Relaxed surfaces of KNb2Hf4N9 (C2/m)

Miller indices refer to the conventional cell with roughly a = 5.6 Å, b = 9.6 Å, c = 9.4 Å, beta = 90.6°. A slab's termination, or an adsorbate's site, needn't be the most stable one. Unless it was free, the lattice is the bulk crystal's, which may come from another functional.

A (001) slab (16 Hf, 4 K, 36 N and 8 Nb atoms), relaxed in r2SCAN:
64
Lattice="5.5622 0 0 0.0087 9.6291 0 0 0 34.2911" pbc="T T F"
K 0.008 9.607 8.08
N 0.823 1.617 10.149
N 0.938 4.927 10.149
N 3.739 0.105 10.161
N 3.721 3.179 10.171
N 3.615 6.487 10.161
N 0.931 8.046 10.154
Nb 1.833 6.458 10.9
Nb 4.61 1.663 10.968
Hf 1.826 3.257 11.029
Hf 4.598 4.862 11.027
Hf 1.849 0.036 11.109
Hf 4.628 8.061 11.112
N 5.551 3.257 12.449
N 2.746 4.872 12.432
N 5.545 0.045 12.492
N 2.744 1.645 12.472
N 5.519 6.463 12.456
N 2.777 8.097 12.479
Hf 0.891 4.879 13.825
Hf 3.676 6.477 13.848
Hf 3.676 0.059 13.885
Hf 0.897 1.671 13.862
Nb 3.68 3.257 13.978
Nb 0.905 8.082 14.007
N 4.58 1.715 14.774
N 1.906 3.286 14.759
N 4.559 4.805 14.75
N 1.8 6.513 14.757
N 4.688 8.082 14.784
N 1.781 9.624 14.793
K 2.72 4.901 17.124
K 5.522 0.095 17.167
N 3.684 0.191 19.541
N 0.774 1.71 19.532
N 3.663 3.281 19.517
N 0.908 5.001 19.498
N 3.563 6.543 19.507
N 0.889 8.112 19.534
Nb 4.563 1.74 20.313
Nb 1.784 6.544 20.284
Hf 1.783 3.326 20.429
Hf 4.566 4.938 20.406
Hf 4.576 8.148 20.443
Hf 1.789 0.118 20.466
N 2.692 1.74 21.842
N 5.499 3.352 21.819
N 2.698 4.951 21.8
N 5.474 6.529 21.812
N 2.732 8.163 21.835
N 5.497 0.125 21.86
Hf 0.831 4.96 23.182
Hf 3.624 6.565 23.179
Hf 3.645 0.135 23.264
Hf 0.854 1.74 23.262
Nb 3.633 3.334 23.323
Nb 0.856 8.168 23.391
N 1.742 0.07 24.142
N 4.522 1.818 24.121
N 1.857 3.379 24.142
N 4.504 4.891 24.131
N 1.758 6.58 24.138
N 4.637 8.139 24.13
K 2.681 5.018 26.211

A (001) slab (8 Hf, 2 K, 18 N and 4 Nb atoms), relaxed in r2SCAN with the first 13 atoms held:
32
Lattice="5.5579 0 0 2.7789 4.8183 0 0 0 31.9169" pbc="T T F"
N 3.593 0 12.391
N 0.897 1.532 12.397
N 3.676 3.286 12.397
K 5.453 0 14.771
N 4.45 1.532 17.146
N 7.229 3.286 17.146
N 1.755 0 17.152
Nb 3.55 0 17.926
Hf 6.339 1.606 18.062
Hf 3.56 3.212 18.062
N 5.4 0 19.454
N 2.621 1.624 19.454
N 5.4 3.194 19.454
N 1.877 0 7.821
N 4.546 1.544 7.815
N 7.325 3.274 7.815
Nb 3.662 0 8.551
Hf 6.438 1.601 8.653
Hf 3.659 3.217 8.653
N 5.511 0 10.103
N 2.722 1.625 10.108
N 5.501 3.194 10.108
Hf 4.566 1.609 11.451
Hf 7.345 3.209 11.451
Nb 1.798 0 11.6
Hf 4.457 1.608 20.827
Hf 7.236 3.21 20.827
Nb 1.695 0 20.966
N 3.494 0 21.766
N 6.347 1.528 21.771
N 3.568 3.29 21.771
K 5.345 0 23.958
